Relaxed structures: amorphous SiO2/HfO2 with an oxide layer of 75% Ba and 25% Pa

Each slab has the added oxide between SiO2 below and HfO2 above. Learned potentials melted, quenched and relaxed it. DFT then relaxed only its middle, for up to 12 steps.

A slab (Ba6Hf24O107Pa2Si24), relaxed in r2SCAN:
163
Lattice="10.5 0 0 0 10.5 0 0 0 30" pbc="T T F"
O 7.79 6.24 5.407
O 10.41 6.859 5.397
O 4.939 6.402 5.459
O 6.233 4.165 5.632
O 9.533 4.225 5.737
O 2.525 7.428 5.782
O 0.733 9.463 5.768
O 2.498 0.951 5.947
O 7.831 2.153 6.029
Si 6.339 5.727 5.962
Si 9.263 5.832 5.99
O 10.414 1.648 6.054
Si 0.988 7.881 6.117
O 5.089 1.95 6.191
Si 1.001 0.464 6.395
Si 6.422 2.822 6.5
Si 9.294 2.764 6.463
Si 3.802 6.824 6.574
Si 3.625 1.691 6.859
O 2.949 3.075 7.345
O 4.55 7.909 7.539
O 3.467 5.588 7.607
O 6.349 5.993 7.569
O 9.305 6.053 7.614
O 0.857 7.606 7.72
O 0.977 0.293 8.001
O 1.061 4.887 7.957
O 7.126 8.416 8.044
O 3.947 0.714 8.092
O 9.174 3.035 8.087
O 6.599 3.22 8.087
Si 2.572 4.368 8.22
Si 0.24 6.236 8.35
Si 5.906 7.375 8.274
O 9.079 9.995 8.732
O 6.504 0.295 8.837
Si 7.905 3.385 9.064
Si 7.565 9.588 9.063
Si 10.442 0.226 9.283
Si 4.941 0.463 9.318
O 3.001 3.9 9.707
O 5.398 7.174 9.79
O 0.461 6.508 9.955
O 4.398 9.633 10.043
O 9.876 1.554 10.113
O 4.856 1.85 10.166
O 7.973 4.125 10.372
O 0.877 9.981 10.364
O 7.406 9.04 10.586
Si 3.553 2.703 10.677
Si 4.393 8.134 10.682
O 2.927 7.456 10.765
O 2.382 1.623 10.942
Si 1.462 6.843 11.253
Si 1.615 0.314 11.573
Si 9.911 2.08 11.706
O 0.268 3.441 11.829
O 4.148 3.482 11.969
O 1.792 5.443 12.001
Si 6.944 8.292 12.002
O 5.237 8.248 12.074
O 7.372 6.751 12.176
O 0.811 7.79 12.39
O 2.53 9.894 12.448
O 0.342 0.913 12.455
O 8.514 2.156 12.459
Ba 6.883 4.292 12.564
Si 1.039 4.351 12.954
O 7.493 9.128 13.248
Si 3.824 3.194 13.571
O 4.21 1.602 13.708
O 2.229 3.499 13.739
Hf 1.889 8.677 13.985
O 0.047 4.89 14.079
Ba 9.17 7.08 14.053
Ba 8.804 0.444 14.393
O 4.821 4.132 14.401
O 2.462 7.007 14.729
Ba 4.969 7.186 14.709
O 3.632 9.547 14.768
Si 4.085 0.58 14.988
O 0.304 9.12 15.092
O 7.17 6.136 15.531
O 5.564 0.567 15.719
O 2.986 1.336 15.888
O 8.113 9.143 16.367
Ba 6.464 3.618 16.517
Ba 1.313 5.392 16.482
O 9.524 7.072 16.901
O 0.03 0.646 17.022
Hf 10.196 8.96 17.062
O 7.882 1.372 17.237
Hf 6.646 10.308 17.19
Hf 7.496 6.943 17.27
Hf 1.835 1.353 17.457
O 5.476 5.784 17.691
O 6.005 8.462 17.793
O 2.272 3.233 17.964
O 1.275 8.021 18.064
O 7.912 5.239 18.255
O 2.643 10.358 18.408
O 9.69 3.35 18.465
Hf 9.263 1.452 18.745
O 9.222 9.665 18.775
O 5.677 3.26 18.939
O 5.735 0.204 19.033
O 2.11 5.556 19.148
O 0.919 1.576 19.571
Pa 5.671 5.357 19.645
O 7.242 7.261 19.663
Hf 9.201 4.758 19.775
O 4.3 7.149 19.835
Hf 2.228 3.511 19.942
O 10.074 6.666 19.906
Pa 1.941 7.361 19.909
Hf 5.647 8.754 19.855
O 7.811 1.69 20.058
Hf 2.329 0.303 20.281
O 3.613 1.814 20.294
Hf 5.838 1.85 20.252
Hf 8.989 8.35 20.261
O 0.485 4.193 20.721
O 3.94 4.411 20.707
O 7.441 4.484 20.735
O 0.658 9.218 20.658
O 3.861 9.494 20.732
O 7.359 9.453 20.791
O 2.193 2.848 22.339
O 5.691 2.847 22.339
O 9.192 2.848 22.34
O 2.19 8.098 22.34
O 5.692 8.098 22.342
O 9.192 8.098 22.342
O 2.193 0.123 22.535
O 5.695 0.122 22.535
O 9.192 0.122 22.539
O 2.196 5.373 22.532
O 5.692 5.372 22.535
O 9.193 5.371 22.538
Hf 0.444 4.259 22.823
Hf 3.943 4.258 22.824
Hf 7.441 4.259 22.824
Hf 0.443 9.508 22.826
Hf 3.943 9.51 22.824
Hf 7.442 9.509 22.828
Hf 2.194 1.595 23.922
Hf 5.693 1.593 23.922
Hf 9.193 1.594 23.924
Hf 2.194 6.843 23.922
Hf 5.692 6.843 23.924
Hf 9.194 6.843 23.925
O 0.443 0.446 24.349
O 3.944 0.447 24.349
O 0.443 2.885 24.293
O 3.942 2.887 24.295
O 7.439 2.886 24.294
O 0.446 5.694 24.348
O 7.441 5.697 24.349
O 0.443 8.133 24.297
O 3.939 8.137 24.294
O 7.442 8.136 24.3
O 7.442 0.446 24.353
O 3.943 5.696 24.351

A slab (Ba6Hf24O107Pa2Si24), relaxed in r2SCAN:
163
Lattice="10.5 0 0 0 10.5 0 0 0 30" pbc="T T F"
O 7.074 5.351 5.393
O 8.519 3.264 5.463
O 4.987 6.878 5.552
O 9.658 9.838 5.584
O 0.181 1.954 5.732
O 0.359 4.674 5.744
O 5.812 2.971 5.831
O 2.232 6.563 5.822
O 10.15 7.222 5.755
O 7.643 7.976 5.833
O 3.707 4.437 5.867
Si 6.57 6.749 6.043
Si 7.146 3.866 6.061
Si 9.993 3.36 6.155
Si 3.713 6.039 6.215
Si 0.732 6.16 6.324
Si 9.18 8.419 6.26
Si 0.029 0.477 6.383
O 3.584 1.677 6.476
Si 4.358 3.107 6.564
O 1.559 10.446 6.592
Si 2.772 0.63 7.434
O 6.54 6.491 7.631
O 7.267 3.893 7.686
O 9.779 0.637 7.828
O 9.819 3.483 7.766
O 3.912 6.239 7.819
O 9.44 8.628 7.879
O 0.684 6.24 7.954
O 3.672 9.899 8.036
O 4.418 3.445 8.135
Si 8.556 4.02 8.64
Si 5.299 6.483 8.643
O 2.139 1.494 8.662
O 6.116 0.395 8.836
Si 9.726 9.904 8.904
O 8.817 5.601 8.963
O 5.316 8.141 9.094
Si 4.93 9.722 9.097
Si 3.317 2.69 9.184
Si 10.348 5.939 9.308
O 8.142 2.62 9.51
Si 7.384 1.142 9.686
O 2.525 3.912 9.831
O 8.394 10.349 9.784
O 0.41 9.853 9.926
O 5.512 5.64 9.985
O 4.257 2.016 10.31
O 0.002 4.59 10.299
O 10.403 7.22 10.297
O 4.519 9.997 10.691
O 2.133 6.16 11.037
O 6.945 1.284 11.218
Si 2.593 4.619 11.286
Si 4.17 0.899 11.49
Si 5.446 5.388 11.611
Si 0.816 6.932 11.594
Si 10.448 4.352 11.944
O 4.07 4.547 11.896
O 6.601 4.311 12.038
Ba 0.322 0.55 12.085
O 2.762 1.002 12.246
O 1.494 3.848 12.233
Ba 6.861 9.219 12.261
O 5.561 6.772 12.421
O 1.24 8.232 12.44
O 9.37 3.333 12.511
O 10.432 5.899 12.546
O 5.154 1.089 12.799
Pa 7.16 2.519 12.998
O 2.991 6.452 13.643
O 8.142 1.002 13.667
Si 2.229 7.85 13.722
O 3.428 8.923 13.967
Hf 4.957 7.267 14.406
Pa 3.478 1.343 14.53
O 6.496 8.381 14.553
O 1.611 0.302 14.708
O 5.708 2.892 14.82
O 1.236 7.821 15.021
O 2.314 2.824 15.109
O 5.447 5.502 15.127
Si 5.76 4.124 15.936
Ba 2.393 5.184 15.864
O 3.798 0.158 16.133
Hf 2.188 9.351 16.083
O 3.789 7.639 16.218
Ba 9.39 6.949 16.337
Ba 0.15 1.788 16.533
O 7.215 4.213 16.651
O 0.402 9.685 16.846
O 4.562 4.005 17.052
O 0.249 5.074 17.197
Si 3.777 7.698 17.836
O 2.536 8.723 18.13
Ba 7.154 9.75 18.232
O 5.275 7.898 18.386
O 6.282 2.07 18.499
O 9.238 2.981 18.537
O 3.119 6.307 18.467
O 9.336 8.212 18.519
O 1.714 0.866 18.566
O 9.341 0.438 18.695
Hf 7.385 3.836 18.7
O 2.105 3.63 18.791
Hf 0.444 9.746 18.913
Hf 3.976 4.379 18.994
Hf 0.172 4.358 19.074
O 5.921 5.196 19.288
O 8.789 5.444 19.255
Hf 2.195 1.798 20.218
Hf 9.288 7.123 20.192
Hf 9.162 1.664 20.291
O 4.083 2.901 20.273
Hf 5.522 6.986 20.275
O 0.648 8.212 20.302
Hf 5.687 1.595 20.364
Hf 2.309 7.097 20.406
O 7.371 7.656 20.424
O 0.37 2.844 20.517
O 7.478 2.992 20.579
O 0.553 5.687 20.606
O 3.914 8.13 20.628
O 7.372 0.335 20.696
O 3.98 0.474 20.709
O 0.437 0.319 20.767
O 3.829 5.546 20.767
O 5.696 1.447 22.398
O 9.194 1.45 22.401
O 2.191 1.45 22.398
O 2.191 6.701 22.4
O 5.696 6.697 22.395
O 9.197 6.698 22.395
O 2.195 4.171 22.595
O 5.694 4.17 22.588
O 9.195 4.17 22.597
O 2.193 9.423 22.597
O 5.695 9.419 22.591
O 9.194 9.421 22.592
Hf 0.443 0.037 22.884
Hf 3.945 0.035 22.88
Hf 7.445 0.037 22.882
Hf 0.445 5.287 22.883
Hf 3.945 5.285 22.879
Hf 7.445 5.285 22.878
Hf 2.194 2.699 23.984
Hf 5.694 2.699 23.981
Hf 9.194 2.699 23.987
Hf 2.193 7.949 23.985
Hf 5.695 7.947 23.981
Hf 9.194 7.948 23.981
O 0.444 1.404 24.358
O 3.944 1.402 24.352
O 7.445 1.404 24.357
O 0.445 3.847 24.411
O 3.945 3.844 24.406
O 7.441 3.847 24.408
O 0.442 6.654 24.358
O 3.946 6.652 24.353
O 7.446 6.653 24.351
O 0.441 9.097 24.409
O 3.945 9.094 24.407
O 7.443 9.095 24.408

A slab (Ba6Hf24O107Pa2Si24), relaxed in r2SCAN:
163
Lattice="10.5 0 0 0 10.5 0 0 0 30" pbc="T T F"
O 1.726 0.815 5.39
O 8.563 4.352 5.443
O 8.873 7.211 5.523
O 9.904 9.843 5.511
O 4.494 1.259 5.589
O 7.326 1.817 5.714
O 9.898 2.016 5.748
O 2.766 3.223 5.771
O 5.592 3.574 5.995
Si 0.227 0.651 6.052
Si 2.967 1.622 6.082
Si 8.563 2.838 6.129
Si 8.208 5.837 6.099
O 6.58 5.995 6.052
Si 5.797 2.002 6.256
O 1.761 5.754 6.276
Si 9.53 8.482 6.338
Si 2.728 4.519 6.725
Si 5.654 4.928 6.86
O 0.451 7.987 6.892
O 4.114 5.325 6.986
Si 1.43 6.865 7.427
O 8.553 8.902 7.552
O 0.432 0.506 7.668
O 2.876 1.287 7.676
O 8.455 3.114 7.743
O 8.64 5.703 7.67
O 5.712 1.647 7.827
O 2.188 3.916 8.14
O 2.737 7.598 8.057
O 6.353 4.644 8.307
Si 7.969 4.474 8.517
Si 1.719 0.686 8.651
O 0.811 6.047 8.679
Si 8.082 9.222 9.049
O 6.681 10.021 8.97
Si 6.292 1.066 9.217
O 1.693 9.655 9.248
Si 1.547 4.773 9.349
Si 2.781 8.493 9.372
O 4.184 9.253 9.416
O 7.484 7.904 9.853
O 9.196 10.019 9.903
O 1.821 1.537 10.023
O 7.32 2.045 9.994
O 8.46 4.71 10.026
O 2.907 5.175 10.139
O 0.48 3.968 10.198
O 5.075 0.948 10.325
O 5.074 6.727 10.36
O 2.639 7.628 10.775
Si 4.498 10.001 10.811
Si 6.35 7.576 10.994
Si 9.688 4.424 11.123
Si 3.652 6.322 11.057
Ba 4.268 3.204 11.373
O 5.607 9.058 11.53
Si 9.368 10.169 11.542
Si 1.837 0.953 11.584
Si 7.753 2.221 11.622
O 3.141 10.363 11.652
O 0.435 0.155 11.831
O 9.142 3.041 11.787
O 8.212 0.712 12.072
O 10.179 5.477 12.195
O 6.858 6.888 12.313
O 9.103 8.82 12.286
O 6.539 2.853 12.424
O 2.206 2.149 12.549
O 3.786 5.637 12.473
Ba 0.763 7.777 12.944
Ba 7.009 8.935 13.932
Ba 6.341 5.147 14.092
Ba 1.678 4.069 14.351
O 2.026 6.688 14.909
O 5.16 7.26 15.136
O 9.522 8.792 15.172
O 4.264 4.564 15.753
O 10.16 3.757 15.874
O 5.386 2.108 16.02
Hf 3.589 6.798 16.109
O 7.548 10.37 16.07
Si 9.117 9.845 16.312
O 9.981 0.713 16.46
O 7.761 5.376 16.498
Ba 10.278 6.601 16.484
Si 4.479 3.271 16.696
O 1.913 5.062 17.021
O 3.079 8.533 17.048
Hf 9.784 2.53 17.221
O 3.071 2.588 17.151
Hf 6.462 1.018 17.31
O 7.725 2.471 17.518
O 9.072 9.002 17.726
O 5.175 3.87 18.137
Pa 7.41 4.814 18.317
O 3.795 6.451 18.431
O 0.914 2.635 18.548
O 6.396 6.766 18.622
O 6.51 9.806 18.594
O 1.19 10.112 18.628
Hf 2.575 1.306 18.701
O 4.967 1.353 18.723
Pa 2.492 4.774 18.837
O 1.195 6.849 18.783
O 9.265 3.84 18.947
Hf 2.57 8.465 18.928
O 8.908 6.426 19.011
Hf 7.766 8.24 19.064
O 3.386 10.283 19.685
O 9.261 1.2 19.905
O 3.168 2.726 19.94
Hf 5.107 2.999 20.196
Hf 5.09 6.567 20.181
Hf 5.289 10.094 20.21
Hf 10.471 10.152 20.225
Hf 10.341 2.82 20.304
Hf 10.433 6.788 20.295
O 4.062 8.194 20.323
O 9.223 8.524 20.43
O 6.538 4.644 20.451
O 3.927 4.936 20.493
O 0.866 4.832 20.613
O 1.209 1.281 20.765
O 6.215 1.36 20.832
O 6.524 8.328 20.755
O 1.236 8.378 20.764
O 0.011 3.073 22.382
O 5.26 3.073 22.389
O 0.009 6.574 22.384
O 5.258 6.576 22.389
O 0.008 10.073 22.384
O 5.257 10.074 22.389
O 2.539 3.074 22.582
O 7.787 3.075 22.586
O 2.537 6.574 22.583
O 7.785 6.577 22.587
O 2.536 10.074 22.583
O 7.785 10.075 22.586
Hf 1.425 1.324 22.866
Hf 6.674 1.325 22.874
Hf 1.426 4.822 22.867
Hf 6.676 4.825 22.873
Hf 1.424 8.324 22.867
Hf 6.672 8.325 22.876
Hf 4.011 3.073 23.973
Hf 9.263 3.074 23.97
Hf 4.009 6.573 23.973
Hf 9.261 6.574 23.97
Hf 4.008 10.073 23.974
Hf 9.261 10.074 23.97
O 0.056 1.325 24.338
O 5.305 1.323 24.346
O 0.057 4.822 24.338
O 5.306 4.823 24.343
O 0.056 8.325 24.341
O 5.304 8.324 24.348
O 2.864 1.325 24.396
O 8.116 1.325 24.399
O 2.865 4.824 24.397
O 8.117 4.827 24.398
O 2.863 8.324 24.395
O 8.117 8.326 24.399

A slab (Ba6Hf24O107Pa2Si24), relaxed in r2SCAN:
163
Lattice="10.5 0 0 0 10.5 0 0 0 30" pbc="T T F"
O 9.453 1.031 5.435
O 2.692 1.472 5.448
O 0.976 9.902 5.427
O 9.105 8.671 5.634
O 3.424 9.337 5.62
O 3.265 4.152 5.67
O 4.354 6.725 5.693
O 8.498 3.562 5.817
Si 9.963 10.041 5.947
Si 2.359 10.477 6.042
O 0.69 3.065 6.065
O 5.934 4.643 6.105
Si 9.647 2.476 6.23
Si 2.338 2.895 6.198
O 8.193 6.123 6.161
Si 4.397 5.188 6.308
Si 4.208 8.184 6.44
Si 7.524 4.675 6.545
O 5.645 8.907 6.719
Si 8.807 7.499 6.767
O 10.143 7.243 7.63
O 9.979 10.101 7.569
O 2.252 0.192 7.674
O 9.347 2.107 7.793
O 2.799 2.696 7.754
O 3.351 7.867 7.793
O 7.481 0.161 7.921
O 3.961 5.355 7.876
O 7.769 8.031 7.874
Si 6.704 9.219 7.904
O 7.533 4.379 8.132
Si 9.003 0.622 8.35
Si 2.952 1.328 8.619
Si 3.072 6.487 8.629
O 1.5 6.109 8.762
O 4.458 0.77 8.883
Si 0.043 6.67 9.098
O 6.007 9.276 9.373
Si 7.858 4.938 9.6
O 9.312 5.692 9.558
O 9.421 0.62 9.933
Si 5.402 0.142 10.033
O 2.224 1.651 9.998
O 6.631 5.955 9.985
O 3.229 6.742 10.226
O 6.563 1.208 10.423
O 0.542 7.624 10.351
O 7.725 3.655 10.582
O 1.212 3.985 11.146
Si 1.947 7.263 11.166
Si 1.917 2.538 11.317
Si 7.184 2.366 11.402
Si 5.999 6.254 11.447
O 4.656 10.184 11.385
Si 9.809 0.802 11.537
O 5.224 7.66 11.628
O 2.621 8.562 11.861
O 0.69 1.631 11.955
O 3.368 2.802 12.041
O 5.052 5.051 11.989
O 8.488 1.689 12.126
Si 4.196 8.832 12.204
O 9.603 5.102 12.303
O 1.551 6.227 12.349
O 7.332 6.549 12.364
O 9.851 10 12.419
O 6.008 2.707 12.459
Si 0.701 4.809 12.489
Si 4.645 3.606 12.75
Ba 7.541 9.245 12.89
Si 8.563 5.882 13.287
O 4.501 8.947 13.74
O 0.971 4.044 13.857
O 9.379 7.136 13.912
O 4.352 3.946 14.266
O 7.744 4.985 14.31
Ba 5.371 6.364 14.75
Ba 0.03 1.564 14.886
O 6.881 8.374 15.048
Pa 0.468 8.22 15.145
O 1.462 10.011 15.318
O 2.245 7.28 15.459
O 9.315 9.565 15.581
Ba 2.3 4.654 16.026
Ba 3.82 9.518 16.138
Ba 8.536 4.744 16.639
Pa 7.721 8.673 16.829
O 0.291 3.288 16.887
O 10.177 7.03 16.85
O 6.454 6.834 17.099
O 6.233 10.168 17.09
O 1.726 5.218 18.619
O 4.392 8.53 18.628
O 9.385 8.946 18.567
O 9.641 1.469 18.73
O 4.417 1.626 18.709
O 4.461 4.984 18.652
O 1.535 8.619 18.749
O 1.663 1.444 18.771
O 7 4.874 18.832
O 9.733 5.029 18.822
O 6.904 1.68 18.874
Hf 0.341 3.19 18.914
Hf 0.372 6.792 18.891
Hf 5.662 6.751 19.035
O 6.88 8.559 18.973
Hf 5.661 10.416 19.073
Hf 0.334 10.344 19.215
Hf 5.603 3.3 19.27
Hf 2.985 5.086 20.239
Hf 3.018 8.535 20.227
Hf 3.014 1.56 20.278
Hf 8.297 1.58 20.332
Hf 8.332 5.055 20.343
O 9.425 6.928 20.347
Hf 8.311 8.631 20.377
O 9.408 3.276 20.491
O 4.14 6.793 20.461
O 4.127 10.296 20.459
O 1.639 3.342 20.622
O 4.147 3.328 20.625
O 6.893 6.739 20.731
O 1.618 6.803 20.686
O 9.465 10.329 20.714
O 6.897 10.358 20.747
O 6.893 3.322 20.842
O 1.643 10.304 20.781
O 2.784 1.568 22.43
O 8.035 1.568 22.432
O 2.784 5.062 22.428
O 8.033 5.064 22.433
O 2.782 8.567 22.426
O 8.031 8.566 22.431
O 0.256 1.571 22.627
O 5.506 1.563 22.62
O 0.254 5.066 22.624
O 5.505 5.06 22.625
O 0.254 8.567 22.626
O 5.504 8.562 22.623
Hf 1.373 3.319 22.915
Hf 6.624 3.312 22.913
Hf 1.369 6.816 22.91
Hf 6.62 6.812 22.914
Hf 1.37 10.318 22.913
Hf 6.621 10.313 22.913
Hf 4.038 1.562 24.014
Hf 9.287 1.567 24.017
Hf 4.035 5.06 24.014
Hf 9.286 5.064 24.017
Hf 4.033 8.561 24.011
Hf 9.283 8.565 24.016
O 2.743 3.316 24.39
O 5.185 3.309 24.439
O 7.992 3.316 24.39
O 10.435 3.318 24.443
O 2.739 6.817 24.381
O 5.18 6.81 24.438
O 7.988 6.819 24.389
O 10.431 6.814 24.439
O 2.74 10.313 24.386
O 5.182 10.312 24.435
O 7.989 10.316 24.388
O 10.431 10.317 24.438

A slab (Ba6Hf24O107Pa2Si24), relaxed in r2SCAN:
163
Lattice="10.5 0 0 0 10.5 0 0 0 30" pbc="T T F"
O 9.097 1.572 5.363
O 8.231 4.339 5.452
O 7.171 6.848 5.453
O 8.261 9.441 5.509
O 0.413 10.182 5.752
Si 9.341 0.075 6.014
O 5.529 4.785 6.124
Si 7.1 5.345 6.133
Si 7.196 8.347 6.141
O 3.192 10.084 6.104
Si 8.939 3.014 6.155
O 5.653 8.899 6.159
O 5.599 0.946 6.337
O 2.897 3.779 6.576
O 10.487 3.394 6.666
Si 4.717 10.113 6.724
Si 1.708 10.411 6.736
O 1.726 1.472 7.175
O 7.702 2.66 7.179
Si 1.526 3.075 7.24
Si 4.393 4.19 7.182
Si 6.295 1.896 7.476
O 9.164 0.213 7.632
O 7.541 5.536 7.693
O 7.702 8.119 7.67
O 5.116 2.912 7.878
O 1.435 9.415 7.992
O 4.487 10.1 8.333
O 4.138 5.215 8.415
Si 7.386 6.855 8.637
O 6.744 0.899 8.667
O 1.603 3.578 8.773
Si 8.28 0.438 8.952
O 5.848 6.997 9.136
Si 1.553 9.574 9.612
O 9.073 1.605 9.712
Si 4.94 5.769 9.717
O 8.534 6.649 9.742
Si 4.309 10.143 9.923
O 8.091 9.756 10.067
O 1.374 0.604 10.158
Si 1.098 3.944 10.243
O 3.038 9.152 10.155
O 0.483 8.61 10.313
O 5.934 4.668 10.393
O 3.883 1.122 10.476
O 10.013 3.825 10.511
O 1.529 5.434 10.647
O 5.545 9.624 10.778
O 3.968 6.269 10.896
Si 9.148 2.53 11.019
Si 2.417 1.39 11.159
O 1.952 2.952 11.206
Si 7.053 9.359 11.254
O 7.607 2.917 11.443
Si 8.437 6.749 11.352
O 7.226 7.792 11.576
Si 6.783 4.294 11.728
Si 2.581 6.058 11.698
Si 0.524 8.204 11.897
O 7.942 5.392 12.039
O 9.825 7.106 12.06
O 1.983 7.475 12.179
O 9.877 1.894 12.283
O 2.413 1.034 12.725
O 7.296 10.028 12.706
O 0.435 9.306 12.998
O 5.972 4.213 13.11
O 2.693 5.159 13.053
Pa 0.793 2.268 13.947
O 4.366 6.844 14.219
Ba 2.907 9.405 14.188
Si 6.884 9.387 14.214
Ba 7.114 2.058 14.348
Si 3.197 5.713 14.532
O 7.146 7.77 14.466
O 5.374 9.8 14.549
O 9.588 2.631 14.882
Pa 6.165 5.768 14.861
O 0.898 0.635 15.023
Ba 9.912 8.602 15.249
O 7.882 10.167 15.226
O 4.111 4.615 15.324
O 2.061 6.428 15.417
O 7.856 4.832 15.512
O 1.659 3.66 15.636
O 5.468 2.404 16.421
O 9.973 6.315 16.504
Hf 3.45 3.032 16.804
Hf 1.151 5.315 16.934
O 6.081 5.955 16.958
Ba 10.053 1.591 17.148
O 2.537 1.449 17.188
Ba 6.168 9.162 17.207
Hf 8.388 5.49 17.441
O 0.051 9.405 17.682
O 10.049 4.192 18.026
O 8.201 7.509 18.03
O 2.307 4.18 18.141
O 7.706 0.818 18.18
Hf 6.203 2.223 18.271
O 5.025 0.527 18.446
O 7.208 4.062 18.427
O 1.525 6.892 18.359
O 4.586 3.529 18.638
Hf 5.539 5.413 18.944
Hf 10.218 7.939 18.879
O 5.748 7.4 19.036
Ba 1.67 0.334 19.325
O 9.141 6.023 19.742
O 3.58 9.033 19.944
O 3.814 5.625 20.04
O 8.924 9.094 20.035
O 9.22 2.132 20.073
Hf 2.889 3.712 20.102
Hf 10.008 4.072 20.105
Hf 2.599 7.288 20.093
Hf 7.452 7.484 20.09
Hf 8.122 0.5 20.154
Hf 4.716 0.189 20.317
O 1.12 2.73 20.331
O 3.63 1.86 20.422
O 0.994 8.543 20.427
O 6.398 1.653 20.464
O 1.203 5.36 20.623
O 6.586 5.637 20.623
O 6.44 9.355 20.619
O 2.536 0.319 22.227
O 7.788 0.327 22.233
O 2.538 3.823 22.228
O 7.788 3.817 22.233
O 2.538 7.321 22.232
O 7.787 7.321 22.232
O 0.009 0.321 22.422
O 5.26 0.323 22.422
O 0.01 3.823 22.424
O 5.26 3.82 22.426
O 0.009 7.322 22.426
O 5.261 7.321 22.427
Hf 1.124 2.072 22.709
Hf 6.378 2.072 22.719
Hf 1.125 5.573 22.714
Hf 6.375 5.57 22.716
Hf 1.125 9.072 22.712
Hf 6.375 9.073 22.714
Hf 3.788 0.32 23.812
Hf 9.041 0.321 23.817
Hf 3.788 3.819 23.815
Hf 9.04 3.82 23.817
Hf 3.789 7.32 23.816
Hf 9.039 7.321 23.816
O 2.494 2.072 24.182
O 4.936 2.069 24.241
O 7.745 2.074 24.196
O 10.188 2.07 24.237
O 2.494 5.572 24.189
O 4.936 5.57 24.24
O 7.745 5.573 24.189
O 10.187 5.571 24.24
O 2.494 9.075 24.187
O 4.935 9.071 24.238
O 7.745 9.075 24.187
O 10.187 9.072 24.24

A slab (Ba6Hf24O107Pa2Si24), relaxed in r2SCAN:
163
Lattice="10.5 0 0 0 10.5 0 0 0 30" pbc="T T F"
O 8.393 4.509 5.275
O 8.244 7.063 5.265
O 7.973 9.884 5.35
O 0.347 5.81 5.486
O 7.394 2.097 5.617
O 5.726 4.216 5.75
O 3.001 4.612 5.779
Si 9.213 5.822 5.801
O 9.852 1.128 5.953
Si 8.248 0.815 6.126
Si 7.237 3.66 6.054
Si 8.273 8.459 6.106
O 0.649 3.451 6.197
Si 1.443 4.853 6.29
O 4.195 2.248 6.386
Si 4.308 3.884 6.473
O 9.821 8.393 6.543
Si 0.405 1.994 6.833
O 1.873 1.411 7.084
O 9.158 5.789 7.428
O 1.326 9.439 7.353
Si 3.43 1.327 7.474
O 7.431 8.527 7.522
O 3.8 10.243 7.578
O 7.784 0.582 7.679
O 7.485 3.846 7.667
O 1.698 5.361 7.82
Si 0.031 8.687 7.946
O 4.382 4.26 8.077
O 3.086 7.684 8.141
O 10.147 2.132 8.229
Si 2.68 9.255 8.201
Si 8.338 4.94 8.524
Si 7.905 9.722 8.56
Si 1.965 6.646 8.759
O 0.535 7.417 8.816
O 3.798 1.893 8.946
O 9.495 9.501 8.89
Si 4.438 3.301 9.445
O 7.343 5.86 9.42
O 9.346 4.196 9.546
Si 9.519 2.586 9.6
O 8.118 1.832 9.798
O 2.428 9.67 9.774
O 7.108 9.869 9.904
O 5.891 3.011 10.154
O 2.318 6.2 10.225
O 3.545 3.872 10.67
Si 7.003 2.11 10.932
O 10.364 2.18 10.924
Si 6.768 6.317 10.892
O 6.671 7.884 11.06
O 5.295 5.695 11.169
O 4.723 9.515 11.174
Si 3.144 9.632 11.258
Si 6.35 9.523 11.359
O 6.451 0.808 11.696
Si 2.016 6.675 11.729
Si 4.215 4.749 11.913
O 2.595 8.193 11.921
O 7.815 5.764 12.006
O 7.973 2.857 12.087
O 0.463 6.751 12.114
Ba 10.477 9.664 12.084
O 2.545 0.194 12.282
Si 9.603 2.563 12.355
O 2.956 5.651 12.576
O 10.368 3.879 12.876
O 6.837 9.348 13.005
O 4.669 3.803 13.092
O 9.78 1.314 13.319
Pa 9.368 5.78 13.402
Ba 2.284 2.548 13.592
Ba 7.333 1.154 14.347
O 5.657 7.232 14.291
Si 6.828 8.306 14.315
O 8.395 7.756 14.44
O 0.637 9.02 14.385
Ba 3.26 8.692 14.541
O 8.377 4.643 14.888
O 0.05 6.232 15.001
Ba 5.641 4.76 15.343
O 5.559 2.169 15.639
O 6.55 9.322 15.595
Hf 10.162 8.18 15.808
O 3.184 3.382 15.883
O 0.582 3.645 16.153
O 3.506 0.137 16.349
Hf 9.478 4.807 16.661
Si 2.002 3.874 16.905
O 1.46 8.115 16.934
O 8.888 9.504 16.88
Hf 4.338 1.889 17.035
O 9.685 6.673 17.291
O 7.702 4.355 17.545
O 2.218 5.383 17.5
Hf 6.735 9.442 17.627
O 1.09 0.077 17.822
Hf 2.818 9.475 17.875
O 4.995 3.743 18.035
O 4.838 8.738 17.979
O 5.86 0.78 18.115
O 2.34 2.773 18.117
Hf 0.948 6.735 18.52
O 10.483 4.658 18.572
Hf 9.75 10.221 18.609
O 9.998 1.799 18.799
O 6.983 7.818 18.888
O 10.061 8.26 19.149
O 3.254 0.373 19.241
Pa 6.46 4.337 19.322
O 2.83 7.833 19.289
O 7.87 10.28 19.316
Hf 1.522 1.368 19.378
O 7.738 2.634 19.832
Hf 9.612 3.494 19.919
O 8.328 5.329 19.934
Hf 4.765 8.039 19.934
Hf 8.519 7.284 20.043
Hf 6.39 0.983 20.088
Ba 2.92 4.546 20.102
O 5.23 6.148 20.308
O 0.438 10.378 20.395
O 5.365 2.709 20.516
O 0.876 6.305 20.523
O 0.896 2.772 20.741
O 5.623 9.697 20.825
O 7.36 7.207 21.67
O 9.679 8.056 21.811
O 9.293 3.963 21.997
O 4.107 4.467 22.196
O 6.738 1.086 22.305
O 9.445 1.19 22.333
O 6.636 4.533 22.314
O 4.175 7.937 22.32
Hf 0.033 9.997 22.27
O 4.125 1.088 22.355
O 1.353 4.56 22.538
Hf 0.684 6.556 22.521
Hf 5.615 2.814 22.691
Hf 5.721 6.347 22.721
Hf 0.283 2.758 22.798
O 1.425 0.901 22.863
Hf 5.522 10.027 23.034
O 1.447 8.505 23.068
Hf 8.296 7.769 23.393
O 6.321 8.296 23.523
Hf 8.207 4.461 23.716
O 9.6 6.193 23.729
Hf 2.901 4.563 23.841
O 9.035 9.668 23.832
Hf 8.075 1.147 23.869
Hf 3.001 1.284 24.002
Hf 3.141 7.91 23.978
O 4.248 2.884 24.232
O 6.969 2.9 24.199
O 7.17 6.135 24.219
O 4.326 6.175 24.24
O 1.872 6.319 24.282
O 9.444 2.817 24.351
O 1.77 2.893 24.403
O 3.702 9.865 24.426
O 6.459 0.204 24.609
